Relaxed structures: Pm-3m SrTl(110) on F-43m InSb(110)

4 cells of SrTl(110) on 3 of InSb(110), with [001] along [1-1-2]; the film is strained by −0.9% and −0.9% in the plane and +0.6% along its normal. The learned potential PET-MAD placed the film on the substrate, for up to three pairs of terminations. DFT then relaxed up to 6 Å on each side of the interface, with the rest of the substrate held and the rest of the film rigid, and the same atoms of each slab alone.

The interface (30 In, 30 Sb, 20 Sr and 20 Tl atoms), relaxed in r2SCAN+rVV10:
100
Lattice="4.6157 6.5275 0 -9.2313 6.5275 0 0 0 50.4" pbc="T T F"
Sb -4.616 5.098 7.574
Sb 0 5.098 7.574
Sb -4.616 11.625 7.574
In -2.311 3.734 8.391
In 2.305 3.734 8.391
In -2.311 10.262 8.391
In -4.609 6.472 10.075
In 0.006 6.472 10.075
In -4.609 13 10.075
Sb -6.917 8.11 10.169
Sb -2.302 8.11 10.169
Sb 2.314 8.11 10.169
In -2.308 3.264 12.444
In 2.308 3.264 12.444
Sb -4.616 4.896 12.444
Sb 0 4.896 12.444
In -2.308 9.791 12.444
Sb -4.616 11.423 12.444
In 0 0 14.751
Sb -2.308 1.632 14.751
In -4.616 6.527 14.751
In 0 6.527 14.751
Sb -6.924 8.159 14.751
Sb -2.308 8.159 14.751
In -2.308 3.264 17.059
In 2.308 3.264 17.059
Sb -4.616 4.896 17.059
Sb 0 4.896 17.059
In -2.308 9.791 17.059
Sb -4.616 11.423 17.059
In 0 0 19.367
Sb -2.308 1.632 19.367
In -4.616 6.527 19.367
In 0 6.527 19.367
Sb -6.924 8.159 19.367
Sb -2.308 8.159 19.367
In -2.308 3.264 21.675
In 2.308 3.264 21.675
Sb -4.616 4.896 21.675
Sb 0 4.896 21.675
In -2.308 9.791 21.675
Sb -4.616 11.423 21.675
In 0 0 23.983
Sb -2.308 1.632 23.983
In -4.616 6.527 23.983
In 0 6.527 23.983
Sb -6.924 8.159 23.983
Sb -2.308 8.159 23.983
In 2.406 3.415 26.124
In -2.385 3.305 26.241
Sb 0 4.858 26.221
Sb -4.726 4.854 26.261
In -2.334 9.624 26.399
Sb -4.524 11.58 26.446
Sb -6.733 8.455 28.466
Sb -2.347 7.679 28.636
In -0.011 0.524 28.694
Sb -2.485 1.927 28.674
In 0.341 6.16 28.683
In -4.941 6.207 28.767
Sr -4.1 10.399 29.736
Sr -2.209 4.663 30.615
Sr -0.177 8.289 31.175
Tl 1.007 4.877 31.423
Tl -5.618 5.06 31.461
Tl 3.51 6.669 31.471
Sr -7.214 8.047 31.527
Tl -3.642 7.743 31.637
Tl -1.495 6.4 33.793
Tl -3.585 3.536 33.912
Sr -2.466 9.885 34.026
Tl -5.908 10.032 34.131
Sr -0.24 3.254 34.159
Tl -8.488 6.449 34.254
Sr 1.881 6.683 34.289
Sr -4.932 6.654 34.352
Tl -1.408 1.685 37.061
Tl -6.023 4.949 37.061
Sr -2.562 4.949 37.061
Tl 0.9 4.949 37.061
Sr -7.177 8.213 37.061
Tl -3.715 8.213 37.061
Sr -0.254 8.213 37.061
Sr -4.869 11.476 37.061
Sr -0.252 3.314 39.872
Sr -4.867 6.578 39.872
Sr 2.056 6.578 39.872
Sr -2.56 9.842 39.872
Tl -3.708 3.317 40.072
Tl -8.323 6.58 40.072
Tl -1.4 6.58 40.072
Tl -6.015 9.844 40.072
Tl -1.399 1.68 42.659
Tl -6.015 4.943 42.659
Tl 0.908 4.943 42.659
Tl -3.707 8.207 42.659
Sr -2.557 4.942 42.906
Sr -7.173 8.206 42.906
Sr -0.249 8.206 42.906
Sr -4.865 11.47 42.906

The strained slab of Pm-3m SrTl(110) alone (20 Sr and 20 Tl atoms), relaxed in r2SCAN+rVV10:
40
Lattice="4.6157 6.5275 0 -9.2313 6.5275 0 0 0 25.6" pbc="T T F"
Sr -2.339 4.747 6.975
Sr -7.368 8.303 7.014
Sr -0.444 8.303 7.014
Sr -4.646 11.275 6.975
Tl -1.599 1.347 7.169
Tl -5.809 5.183 7.17
Tl 1.114 5.183 7.17
Tl -3.906 7.874 7.17
Tl -3.705 3.3 9.822
Tl -8.352 6.518 9.823
Tl -1.429 6.518 9.823
Tl -6.013 9.827 9.822
Sr -0.247 3.269 9.98
Sr -2.555 9.797 9.981
Sr -4.895 6.556 10.092
Sr 2.029 6.555 10.092
Tl -1.435 1.661 12.872
Tl -6.051 4.925 12.872
Sr -2.589 4.925 12.872
Tl 0.873 4.925 12.872
Sr -7.204 8.189 12.872
Tl -3.743 8.189 12.872
Sr -0.281 8.189 12.872
Sr -4.897 11.452 12.872
Sr -0.279 3.29 15.683
Sr -4.895 6.554 15.683
Sr 2.029 6.554 15.683
Sr -2.587 9.818 15.683
Tl -3.735 3.293 15.883
Tl -8.351 6.556 15.883
Tl -1.427 6.556 15.883
Tl -6.043 9.82 15.883
Tl -1.427 1.656 18.471
Tl -6.042 4.92 18.471
Tl 0.881 4.92 18.471
Tl -3.735 8.183 18.471
Sr -2.584 4.918 18.718
Sr -7.2 8.182 18.718
Sr -0.277 8.182 18.718
Sr -4.892 11.446 18.718
